Relaxed point defects in Sm2Zr2O5SSe (P4/nmm)

Each is one defect in a periodic cell, named by the atoms that it adds and removes. Nearby atoms may have rearranged, and its site needn't be the most stable one. Unless it was free, the lattice is the bulk crystal's, which may come from another functional.

N in place of one O atom (NO49S10Se10Sm20Zr20, charge -1), loosely relaxed in r2SCAN:
110
Lattice="7.9664 3.9832 0 -3.9832 7.9664 0 0 -3.9832 24.2891" pbc="T T T"
S 0.965 0.996 0.984
S 0.994 4.974 1.028
S 4.976 4.976 1.019
S 1.029 8.964 0.985
S 4.98 8.965 1.02
Sm 2.989 2.944 1.907
Sm -0.995 2.987 1.871
Sm -0.993 7.013 1.905
Sm 2.983 6.965 1.873
Sm 2.986 10.956 1.878
N 2.988 0.994 3.406
O 0.946 3.001 3.414
O 5.034 2.994 3.418
O 2.997 4.947 3.442
O -1.006 5.006 3.44
O 6.963 4.999 3.391
O -3.044 6.962 3.417
O 1.047 6.954 3.418
O 4.978 6.97 3.422
O 2.996 8.942 3.388
Zr 1.051 0.999 4.003
Zr 0.996 4.978 3.99
Zr 5.003 4.973 3.991
Zr 0.942 8.958 4.003
Zr 4.955 8.967 3.992
O 0.993 0.998 5.993
O 0.995 4.982 5.968
O 5.002 4.978 5.969
O 0.998 8.96 5.993
O 4.959 8.964 5.969
Zr 0.997 0.998 7.92
Zr -2.99 4.982 7.911
Zr 0.996 4.982 7.91
Zr 4.983 4.981 7.911
Zr 0.996 8.964 7.92
O -0.998 1 8.517
O 2.988 0.997 8.522
O 0.996 2.994 8.515
O 4.981 2.993 8.514
O -0.996 4.981 8.504
O 2.989 4.983 8.504
O -2.987 6.97 8.517
O 0.998 6.969 8.515
O 4.98 6.973 8.509
O 2.991 8.964 8.518
Sm -0.995 2.99 10.067
Sm 2.989 2.99 10.066
Sm 6.969 2.991 10.069
Sm -0.994 6.971 10.069
Sm 2.987 6.972 10.065
Se 1 0.995 11.08
Se 4.977 0.997 11.079
Se -2.985 4.98 11.078
Se 0.999 4.978 11.075
Se 4.971 4.987 11.078
Se -0.99 2.981 13.231
Se 2.981 2.99 13.231
Se 6.968 2.991 13.23
Se -0.996 6.974 13.23
Se 2.983 6.97 13.229
Sm 0.995 0.995 14.213
Sm 4.976 0.997 14.21
Sm -2.987 4.978 14.213
Sm 0.991 4.98 14.213
Sm 4.977 4.981 14.212
O 0.994 -0.997 15.786
O -0.998 0.996 15.783
O 2.985 0.996 15.783
O 6.968 0.996 15.782
O 0.993 2.987 15.785
O 4.977 2.988 15.784
O -0.998 4.979 15.786
O 2.984 4.979 15.783
O 0.993 6.971 15.784
O 4.976 6.97 15.786
Zr 2.985 -0.995 16.37
Zr -0.999 2.987 16.37
Zr 2.986 2.987 16.369
Zr 6.968 2.987 16.368
Zr 2.985 6.971 16.368
O -0.998 -0.994 18.316
O 2.985 -0.991 18.318
O -0.998 2.985 18.318
O 2.988 2.984 18.317
O 2.986 6.971 18.317
Zr -0.996 -0.997 20.285
Zr 2.987 -0.997 20.288
Zr -0.995 2.985 20.288
Zr 2.988 2.985 20.287
Zr 2.988 6.969 20.285
O 0.995 -0.994 20.845
O -0.996 0.993 20.849
O 2.99 0.994 20.849
O 6.971 0.995 20.847
O -2.987 2.984 20.846
O 0.997 2.982 20.845
O 4.98 2.985 20.844
O -0.995 4.977 20.843
O 2.988 4.977 20.844
O 0.997 6.97 20.846
Sm 0.996 -2.985 22.428
Sm 0.998 0.994 22.443
Sm 4.977 0.997 22.437
Sm 0.997 4.974 22.429
Sm 4.981 4.976 22.434
S -0.999 -0.994 23.221
S 2.99 -1.001 23.225
S -0.999 2.988 23.225
S 2.992 2.984 23.222
S 2.988 6.969 23.218

N in place of one O atom (NO49S10Se10Sm20Zr20, charge +1), loosely relaxed in r2SCAN:
110
Lattice="7.9664 3.9832 0 -3.9832 7.9664 0 0 -3.9832 24.2891" pbc="T T T"
S 0.986 0.993 1.041
S 0.984 4.99 1.04
S 4.967 4.969 1.048
S 0.992 8.967 1.034
S 4.954 8.961 1.047
Sm -1.011 2.988 1.844
Sm 2.98 2.98 1.848
Sm -1 6.978 1.848
Sm 2.957 6.983 1.86
Sm 2.958 10.94 1.862
O 2.991 0.994 3.411
O 0.982 2.992 3.403
O -1.013 4.979 3.411
O 2.969 4.984 3.409
O 6.951 4.977 3.422
O -3.004 6.964 3.401
O 0.974 6.991 3.446
O 4.958 6.971 3.405
O 4.953 2.97 3.458
O 2.943 8.964 3.475
Zr 0.989 0.995 3.94
Zr 0.976 4.985 3.963
Zr 4.957 4.979 3.967
Zr 4.955 8.959 3.97
Zr 0.954 8.961 4.092
O 1.079 0.988 5.896
O 0.978 5.019 5.931
O 4.935 4.986 5.938
O 4.939 8.925 5.936
O 0.77 8.95 6.086
Zr 0.839 0.994 7.819
Zr -3.091 4.987 7.869
Zr 0.929 4.967 7.862
Zr 4.895 4.994 7.87
Zr 0.82 8.942 8.05
O 0.758 3.013 8.351
O -3.246 6.947 8.369
O -1.112 1.003 8.489
O 4.887 2.999 8.534
O -1.09 5.018 8.491
O 2.915 4.98 8.511
O 4.897 6.97 8.488
O 2.838 8.913 8.472
O 0.881 6.947 8.556
N 2.626 0.997 9.006
Sm -1.047 3.018 9.957
Sm 6.928 2.957 9.988
Sm 2.958 6.974 10.066
Sm 3.108 3.16 10.181
Sm -0.916 6.788 10.161
Se 1.378 1.001 10.614
Se -3.01 4.968 11.036
Se 5.031 0.996 11.098
Se 1.024 4.918 11.092
Se 5.069 5.039 11.095
Se 7.124 3.074 13.149
Se -0.85 2.916 13.16
Se 3.033 2.958 13.246
Se -0.959 7.002 13.236
Se 3.041 6.96 13.211
Sm 5.07 1.008 14.219
Sm -2.912 4.967 14.202
Sm 1.061 4.978 14.233
Sm 5.061 4.984 14.219
Sm 1.071 1.001 14.39
O 7.052 1.005 15.744
O 1.068 -0.996 15.821
O -0.919 0.998 15.828
O 3.068 0.996 15.825
O 1.069 2.993 15.835
O 5.064 2.989 15.756
O -0.922 4.974 15.755
O 3.068 4.985 15.783
O 1.071 6.975 15.778
O 5.057 6.976 15.752
Zr 3.07 -1.007 16.396
Zr -0.937 2.998 16.403
Zr 3.076 3.003 16.396
Zr 7.037 2.978 16.401
Zr 3.061 6.977 16.368
O -0.976 -1.025 18.337
O 3.046 -1.026 18.334
O -0.987 3.014 18.338
O 3.065 3.007 18.335
O 3.04 6.987 18.313
Zr -0.987 -0.999 20.306
Zr 3 -0.999 20.302
Zr -0.988 2.989 20.308
Zr 3.002 2.988 20.303
Zr 2.999 6.971 20.285
O 1.004 -0.997 20.865
O -0.989 0.995 20.866
O 2.997 0.994 20.864
O 6.978 0.992 20.872
O -2.982 2.988 20.869
O 1.006 2.987 20.863
O 4.989 2.985 20.877
O -0.988 4.978 20.879
O 2.999 4.982 20.865
O 1.009 6.969 20.862
Sm 1 -2.99 22.435
Sm 1.003 0.997 22.43
Sm 4.985 0.99 22.434
Sm 1.009 4.984 22.437
Sm 4.979 4.981 22.435
S 2.988 -0.995 23.25
S -0.994 2.985 23.249
S -0.994 -0.994 23.251
S 2.99 2.985 23.251
S 2.991 6.973 23.256

N in place of one O atom (NO49S10Se10Sm20Zr20, atomic moments summing to 0.5 μB), loosely relaxed in r2SCAN:
110
Lattice="7.9664 3.9832 0 -3.9832 7.9664 0 0 -3.9832 24.2891" pbc="T T T"
S 1.101 4.975 1.046
S 1.111 8.965 1.04
S 5.099 8.959 1.044
S 1.092 0.996 1.066
S 5.107 4.98 1.071
Sm -0.868 2.981 1.909
Sm 3.102 2.989 1.885
Sm -0.877 6.968 1.878
Sm 3.104 6.966 1.872
Sm 3.119 10.963 1.894
O 1.13 2.995 3.442
O 5.103 2.992 3.436
O -0.88 4.967 3.445
O 3.099 4.983 3.438
O -2.852 6.962 3.437
O 1.118 6.964 3.432
O 5.098 6.97 3.443
O -0.855 8.963 3.405
O 3.119 8.963 3.395
O 7.11 4.982 3.553
Zr 1.107 4.975 4.027
Zr 5.093 4.98 4.027
Zr 1.142 8.96 4.003
Zr 5.093 8.967 4.022
Zr 1.185 0.994 4.072
O 1.329 8.963 5.935
N 1.627 0.992 6.05
O -2.974 4.969 5.982
O 0.972 4.99 5.988
O 4.932 4.981 5.984
O 2.741 0.991 6.953
Zr 0.771 8.967 7.811
Zr -3.132 4.976 7.922
Zr 0.853 4.992 7.931
Zr 4.832 4.975 7.93
Zr 0.944 0.994 8.052
O -1.14 0.956 8.467
O 4.705 2.962 8.489
O -1.132 4.919 8.55
O 2.824 5.062 8.546
O 0.736 7.007 8.495
O 4.83 6.974 8.513
O 2.81 8.987 8.469
O 0.924 2.998 8.562
O -3.06 6.953 8.562
Sm 6.808 2.965 10.045
Sm 2.825 7.005 10.048
Sm -1.134 2.984 10.071
Sm 2.845 3.057 10.173
Sm -1.149 6.906 10.171
Se 0.877 0.99 11.046
Se 4.791 0.993 11.024
Se -3.148 4.961 11.091
Se 0.865 4.995 11.117
Se 4.858 4.995 11.069
Se -1.085 2.987 13.237
Se 6.859 2.985 13.226
Se 2.872 6.973 13.237
Se 2.877 2.987 13.258
Se -1.103 6.974 13.263
Sm 0.891 0.992 14.245
Sm 4.886 0.998 14.233
Sm -3.086 4.974 14.232
Sm 0.9 4.982 14.248
Sm 4.888 4.982 14.23
O 0.905 -0.996 15.803
O -1.088 0.994 15.798
O 2.896 0.996 15.802
O 6.882 0.996 15.797
O 0.908 2.984 15.807
O 4.892 2.986 15.798
O -1.086 4.978 15.807
O 2.897 4.98 15.804
O 0.907 6.973 15.805
O 4.891 6.969 15.796
Zr 2.903 -0.995 16.394
Zr -1.08 2.987 16.394
Zr 2.908 2.987 16.393
Zr 6.886 2.986 16.393
Zr 2.905 6.971 16.392
O -1.007 -0.994 18.343
O 2.977 -0.995 18.344
O -1.01 2.986 18.344
O 2.984 2.986 18.343
O 2.981 6.974 18.343
Zr -0.929 -0.996 20.306
Zr 3.054 -0.996 20.306
Zr -0.931 2.987 20.306
Zr 3.055 2.986 20.306
Zr 3.055 6.97 20.305
O 1.067 -0.997 20.879
O -0.923 0.995 20.88
O 3.062 0.994 20.878
O 7.044 0.995 20.88
O -2.917 2.988 20.878
O 1.067 2.987 20.876
O 5.051 2.986 20.878
O -0.922 4.979 20.879
O 3.062 4.978 20.879
O 1.068 6.971 20.88
Sm 1.073 0.994 22.447
Sm 1.075 4.978 22.446
Sm 5.057 4.977 22.449
Sm 1.071 -2.988 22.453
Sm 5.059 0.995 22.451
S -0.91 -0.999 23.268
S 3.073 -0.995 23.269
S -0.913 2.99 23.264
S 3.075 2.981 23.264
S 3.075 6.973 23.268
